Relaxed structures: P63mc GaN(10-10) on Fm-3m BaS(100)

6 cells of GaN(10-10) on 5 of BaS(100), with [1-210] along [001]; the film is strained by +2.7% and +0.4% in the plane and −0.8% along its normal. The learned potential PET-MAD placed the film on the substrate, for up to three pairs of terminations. DFT then relaxed up to 6 Å on each side of the interface, with the rest of the substrate held and the rest of the film rigid, and the same atoms of each slab alone.

The interface (30 Ba, 84 Ga, 84 N and 30 S atoms), relaxed in r2SCAN+rVV10:
228
Lattice="4.517 4.517 0 -13.551 9.034 0 0 0 50.4" pbc="T T F"
S 0.002 0.002 7.269
Ba -2.255 2.259 7.263
S -4.515 4.519 7.269
S 0.002 4.519 7.269
Ba -6.772 6.776 7.263
Ba -2.255 6.776 7.263
S -9.032 9.036 7.269
S -4.515 9.036 7.269
Ba -11.289 11.293 7.263
Ba -6.772 11.293 7.263
Ba 0.004 0.004 10.403
S -2.257 2.264 10.394
S 2.26 2.264 10.394
Ba -4.513 4.521 10.403
Ba 0.004 4.521 10.403
S -6.774 6.781 10.394
S -2.257 6.781 10.394
Ba -9.03 9.038 10.403
Ba -4.513 9.038 10.403
S -6.774 11.298 10.394
S 0 0 13.611
Ba -2.259 2.259 13.611
Ba 2.259 2.259 13.611
S -4.517 4.517 13.611
S 0 4.517 13.611
Ba -6.776 6.776 13.611
Ba -2.259 6.776 13.611
S -9.034 9.034 13.611
S -4.517 9.034 13.611
Ba -6.776 11.293 13.611
Ba 0 0 16.805
S -2.259 2.259 16.805
S 2.259 2.259 16.805
Ba -4.517 4.517 16.805
Ba 0 4.517 16.805
S -6.776 6.776 16.805
S -2.259 6.776 16.805
Ba -9.034 9.034 16.805
Ba -4.517 9.034 16.805
S -6.776 11.293 16.805
Ba -2.231 2.208 19.95
S -0.025 4.514 19.909
S -4.523 4.527 20.02
Ba -6.803 6.785 19.985
Ba -2.25 6.768 19.972
S -4.479 8.976 19.959
S -9.105 9.118 20.023
Ba -6.713 11.238 20.041
Ba 2.221 2.315 20.06
S -8.936 13.476 20.171
S -2.342 2.205 22.869
S -6.946 6.855 22.963
Ba -4.539 4.502 23.105
Ba -0.128 4.534 23.178
Ba -9.098 9.073 23.178
Ba -4.474 8.904 23.302
S -6.568 11.091 23.328
Ba -8.938 13.465 23.446
S -2.215 6.759 23.469
S 2.103 2.479 23.625
Ga -2.318 7.209 25.848
Ga -6.186 11.078 25.838
Ga 1.528 3.381 25.887
N 0.189 4.739 25.882
N -3.637 8.566 25.895
N -7.485 12.434 25.928
N -5.813 6.256 26.049
N -9.576 10.002 25.967
N -2.091 2.545 26.093
Ga -0.836 1.275 26.345
Ga -8.305 8.725 26.333
Ga -4.554 4.988 26.376
Ga -7.49 5.623 26.709
Ga 0.796 6.347 26.719
N -8.95 6.998 26.718
N -0.632 7.742 26.735
N -6.581 9.351 26.749
N 0.929 1.789 26.823
N 3.15 4.01 26.768
Ga -1.402 4.158 26.776
N -2.806 5.563 26.799
Ga -5.19 7.912 26.767
Ga -11.239 9.418 26.767
Ga -8.987 11.659 26.77
N -7.027 5.174 28.626
N 1.253 5.92 28.641
Ga -9.41 7.518 28.642
Ga -1.131 8.276 28.642
N -10.774 8.935 28.648
N -8.512 11.198 28.648
Ga 0.421 2.301 28.681
N -0.974 3.687 28.67
Ga 2.635 4.519 28.66
Ga -3.337 6.064 28.668
N -4.747 7.446 28.654
Ga -7.101 9.825 28.655
N -0.244 0.659 29.517
N 2.042 2.904 29.542
Ga -2.591 3.009 29.514
N -4.009 4.421 29.503
Ga -0.328 5.278 29.543
N -1.733 6.679 29.542
Ga -6.353 6.768 29.516
N -7.767 8.182 29.494
Ga -12.384 8.291 29.528
Ga -4.09 9.037 29.533
N -5.499 10.437 29.536
Ga -10.107 10.53 29.532
Ga -0.717 1.138 31.361
N -2.119 2.542 31.364
Ga 1.542 3.396 31.361
N 0.14 4.801 31.364
Ga -4.481 4.902 31.361
N -5.883 6.307 31.364
Ga -2.222 7.16 31.361
N -3.625 8.565 31.364
Ga -8.245 8.666 31.361
N -9.647 10.071 31.364
Ga -5.987 10.925 31.361
N -7.389 12.329 31.364
N 0.892 1.789 32.265
N 3.15 4.047 32.265
Ga -1.469 4.15 32.269
N -2.872 5.553 32.265
Ga -7.492 5.655 32.269
Ga 0.79 6.408 32.269
N -8.895 7.059 32.265
N -0.614 7.811 32.265
Ga -5.233 7.914 32.269
N -6.636 9.317 32.265
Ga -11.256 9.42 32.269
Ga -8.997 11.678 32.269
Ga 0.413 2.267 34.096
N -0.99 3.672 34.099
Ga -5.61 3.773 34.096
Ga 2.671 4.525 34.096
N -7.012 5.177 34.099
N 1.269 5.93 34.099
Ga -3.352 6.031 34.096
N -4.754 7.436 34.099
Ga -9.374 7.537 34.096
N -10.776 8.941 34.099
Ga -7.116 9.795 34.096
N -8.518 11.2 34.099
N -0.237 0.66 35
N 2.021 2.918 35
Ga -2.598 3.021 35.004
N -4.002 4.424 35
Ga -0.34 5.279 35.004
N -1.743 6.682 35
Ga -6.362 6.785 35.004
N -7.766 8.188 35
Ga -12.385 8.29 35.004
Ga -4.104 9.043 35.004
N -5.507 10.447 35
Ga -10.126 10.549 35.004
Ga -0.717 1.138 36.831
N -2.119 2.542 36.835
Ga 1.542 3.396 36.831
N 0.14 4.801 36.835
Ga -4.481 4.902 36.831
N -5.883 6.307 36.835
Ga -2.222 7.16 36.831
N -3.625 8.565 36.835
Ga -8.245 8.666 36.831
N -9.647 10.071 36.835
Ga -5.987 10.925 36.831
N -7.389 12.329 36.835
N 0.892 1.789 37.735
N 3.15 4.047 37.735
Ga -1.469 4.15 37.739
N -2.872 5.553 37.735
Ga -7.492 5.655 37.739
Ga 0.79 6.408 37.739
N -8.895 7.059 37.735
N -0.614 7.811 37.735
Ga -5.233 7.914 37.739
N -6.636 9.317 37.735
Ga -11.256 9.42 37.739
Ga -8.997 11.678 37.739
Ga 0.425 2.257 39.577
N -0.983 3.664 39.574
Ga -5.597 3.762 39.577
Ga 2.684 4.515 39.577
N -7.006 5.17 39.574
N 1.275 5.923 39.574
Ga -3.339 6.021 39.577
N -4.748 7.428 39.574
Ga -9.362 7.527 39.577
N -10.77 8.934 39.574
Ga -7.103 9.785 39.577
N -8.512 11.193 39.574
Ga -2.611 3.035 40.419
Ga -0.353 5.293 40.419
Ga -6.376 6.799 40.419
Ga -12.398 8.305 40.419
Ga -4.117 9.057 40.419
Ga -10.14 10.563 40.419
N -0.238 0.661 40.462
N 2.021 2.92 40.462
N -4.002 4.425 40.462
N -1.744 6.684 40.462
N -7.766 8.19 40.462
N -5.508 10.448 40.462
N -2.098 2.521 42.325
N 0.16 4.78 42.325
N -5.862 6.285 42.325
N -3.604 8.544 42.325
N -9.627 10.05 42.325
N -7.368 12.308 42.325
Ga -0.695 1.121 42.383
Ga 1.563 3.38 42.383
Ga -4.459 4.886 42.383
Ga -2.201 7.144 42.383
Ga -8.224 8.65 42.383
Ga -5.965 10.908 42.383
Ga -1.583 4.265 42.905
Ga -7.605 5.771 42.905
Ga 0.676 6.524 42.905
Ga -5.347 8.029 42.905
Ga -11.37 9.535 42.905
Ga -9.111 11.793 42.905
N 0.909 1.773 43.146
N 3.167 4.032 43.146
N -2.855 5.537 43.146
N -8.878 7.043 43.146
N -0.597 7.796 43.146
N -6.62 9.302 43.146

The strained slab of P63mc GaN(10-10) alone (84 Ga and 84 N atoms), relaxed in r2SCAN+rVV10:
168
Lattice="4.517 4.517 0 -13.551 9.034 0 0 0 30.24" pbc="T T F"
N -2.102 2.521 6.531
N 0.157 4.78 6.531
N -5.866 6.285 6.531
N -3.607 8.544 6.531
N -9.63 10.05 6.531
N -7.372 12.308 6.531
Ga -0.828 1.247 6.756
Ga 1.43 3.506 6.756
Ga -4.592 5.012 6.756
Ga -2.334 7.27 6.756
Ga -8.357 8.776 6.757
Ga -6.098 11.034 6.757
N 0.915 1.763 7.344
N 3.173 4.021 7.344
Ga -1.448 4.125 7.282
N -2.849 5.527 7.343
Ga -7.47 5.631 7.282
Ga 0.811 6.384 7.282
N -8.872 7.033 7.344
N -0.591 7.786 7.343
Ga -5.212 7.89 7.282
N -6.614 9.291 7.344
Ga -11.234 9.395 7.282
Ga -8.976 11.654 7.282
Ga 0.401 2.276 9.244
N -0.989 3.667 9.211
Ga -5.621 3.782 9.244
Ga 2.66 4.535 9.244
N -7.012 5.173 9.211
N 1.269 5.926 9.211
Ga -3.363 6.04 9.243
N -4.753 7.432 9.21
Ga -9.385 7.546 9.244
N -10.776 8.937 9.211
Ga -7.127 9.805 9.244
N -8.518 11.196 9.21
N -0.23 0.649 10.097
N 2.028 2.908 10.097
Ga -2.584 3.004 10.09
N -3.994 4.413 10.097
Ga -0.326 5.263 10.09
N -1.736 6.672 10.097
Ga -6.348 6.768 10.09
N -7.758 8.178 10.097
Ga -12.371 8.274 10.09
Ga -4.09 9.027 10.09
N -5.5 10.436 10.097
Ga -10.113 10.532 10.09
Ga -0.715 1.133 11.931
N -2.118 2.538 11.935
Ga 1.543 3.392 11.931
N 0.141 4.796 11.935
Ga -4.48 4.897 11.931
N -5.882 6.302 11.935
Ga -2.221 7.156 11.931
N -3.623 8.56 11.935
Ga -8.244 8.661 11.931
N -9.646 10.066 11.935
Ga -5.985 10.92 11.931
N -7.387 12.325 11.935
N 0.893 1.784 12.835
N 3.152 4.043 12.835
Ga -1.468 4.145 12.839
N -2.871 5.548 12.835
Ga -7.49 5.651 12.839
Ga 0.791 6.404 12.839
N -8.894 7.054 12.835
N -0.612 7.807 12.835
Ga -5.232 7.909 12.839
N -6.635 9.313 12.835
Ga -11.254 9.415 12.839
Ga -8.996 11.674 12.839
Ga 0.414 2.262 14.667
N -0.988 3.667 14.67
Ga -5.609 3.768 14.667
Ga 2.672 4.521 14.667
N -7.011 5.173 14.67
N 1.27 5.926 14.67
Ga -3.35 6.027 14.667
N -4.752 7.431 14.67
Ga -9.373 7.532 14.667
N -10.775 8.937 14.67
Ga -7.114 9.791 14.667
N -8.517 11.195 14.67
N -0.236 0.655 15.571
N 2.022 2.913 15.571
Ga -2.597 3.016 15.575
N -4 4.419 15.571
Ga -0.338 5.274 15.575
N -1.742 6.678 15.571
Ga -6.361 6.78 15.575
N -7.764 8.183 15.571
Ga -12.384 8.286 15.575
Ga -4.103 9.039 15.575
N -5.506 10.442 15.571
Ga -10.125 10.544 15.575
Ga -0.715 1.133 17.402
N -2.118 2.538 17.405
Ga 1.543 3.392 17.402
N 0.141 4.796 17.405
Ga -4.48 4.897 17.402
N -5.882 6.302 17.405
Ga -2.221 7.156 17.402
N -3.623 8.56 17.405
Ga -8.244 8.661 17.402
N -9.646 10.066 17.405
Ga -5.985 10.92 17.402
N -7.387 12.325 17.405
N 0.893 1.784 18.306
N 3.152 4.043 18.306
Ga -1.468 4.145 18.31
N -2.871 5.548 18.306
Ga -7.49 5.651 18.31
Ga 0.791 6.404 18.31
N -8.894 7.054 18.306
N -0.612 7.807 18.306
Ga -5.232 7.909 18.31
N -6.635 9.313 18.306
Ga -11.254 9.415 18.31
Ga -8.996 11.674 18.31
Ga 0.427 2.252 20.147
N -0.982 3.66 20.144
Ga -5.596 3.758 20.147
Ga 2.685 4.511 20.147
N -7.005 5.165 20.144
N 1.277 5.918 20.144
Ga -3.338 6.016 20.147
N -4.746 7.424 20.144
Ga -9.36 7.522 20.147
N -10.769 8.929 20.144
Ga -7.102 9.78 20.147
N -8.51 11.188 20.144
N -0.237 0.657 21.033
N 2.022 2.915 21.033
Ga -2.61 3.03 20.989
N -4.001 4.421 21.033
Ga -0.352 5.289 20.989
N -1.742 6.679 21.033
Ga -6.374 6.794 20.989
N -7.765 8.185 21.033
Ga -12.397 8.3 20.989
Ga -4.116 9.053 20.989
N -5.507 10.443 21.033
Ga -10.139 10.559 20.989
N -2.097 2.517 22.896
N 0.161 4.775 22.896
N -5.861 6.281 22.896
N -3.603 8.539 22.896
N -9.625 10.045 22.896
N -7.367 12.303 22.896
Ga -0.694 1.117 22.954
Ga 1.565 3.375 22.954
Ga -4.458 4.881 22.954
Ga -2.2 7.139 22.954
Ga -8.222 8.645 22.954
Ga -5.964 10.904 22.954
Ga -1.581 4.261 23.475
Ga -7.604 5.766 23.475
Ga 0.677 6.519 23.475
Ga -5.346 8.025 23.475
Ga -11.368 9.53 23.475
Ga -9.11 11.789 23.475
N 0.91 1.769 23.717
N 3.169 4.027 23.717
N -2.854 5.533 23.717
N -8.877 7.038 23.717
N -0.596 7.791 23.717
N -6.618 9.297 23.717
